Crystal record: Fr2MgF4 (I4/mmm)

The starting structure is a guess, made by putting other elements into another crystal's structure, with its cell estimated from like compounds, by learned potentials and a fit to DFT's volumes.

We optimised the atoms and lattice with plane-wave HSE06 in our DFT code, keeping the symmetry. We then ran r2SCAN+SOC (our DFT code) on the result. For comparison we relaxed it with r2SCAN (our DFT code) and the machine-learned potential PET-MAD-S 1.6.

Computing times, on virtual CPUs of a shared AMD EPYC server
Method | k-points | One run
HSE06 (our DFT code) | 6×6×6 | 69 s on 4 CPUs
HSE06 (VASP) | 4×4×4 | not given
r2SCAN (our DFT code) | 6×6×6 | 40 s on 1 CPU
r2SCAN+SOC (our DFT code) | 6×6×6 | 82 s on 1 CPU
HISS (our DFT code) | 4×4×4 | 69 s on 2 CPUs
PET-MAD-S 1.6 | n/a | under 1 s on 1 CPU
One run is the wall time to compute the 7-atom cell from scratch, at fixed geometry with those k-points, plus any analysis of its bands, orbitals and charges, which differs between methods. Semilocal runs correct the energies, forces and stresses of HSE06 (VASP) and HISS (our DFT code) for a coarse k-mesh, and a single run's time leaves them out.

The crystal is tetragonal (I4/mmm). Its primitive cell in POSCAR format:
Fr2MgF4
1.0
0 -4.2548 0
-4.2548 0 0
2.1274 -2.1274 -7.7517
F Mg Fr
4 1 2
Direct
0.5 0 0
0 0.5 0
0.1263 0.8737 0.7475
0.8737 0.1263 0.2525
0 0 0
0.3527 0.6473 0.2945
0.6473 0.3527 0.7055

Property | Method and value
Band gap (eV) | HSE06 gives 7.37, r2SCAN gives 6.48, r2SCAN+SOC gives 6.09
Formation energy (eV/atom) | HSE06 gives −3.100, r2SCAN gives −3.276, PET-MAD-S 1.6 gives −3.276
Volume per atom (Å³) | HSE06 gives 20.05, r2SCAN gives 19.52, PET-MAD-S 1.6 gives 20.63
Bulk modulus (GPa) | PET-MAD-S 1.6 gives 13
Harmonic-mean electron mass (m_e) | r2SCAN gives 0.373
Harmonic-mean hole mass (m_e) | r2SCAN gives 1.88
Shear modulus (GPa) | PET-MAD-S 1.6 gives 9

In HSE06 the gap is indirect; the valence edge is mainly F p; the conduction edge is mainly Fr s and F s.

At 0 K, PBEsol in our DFT code finds no imaginary vibration at the zone centre.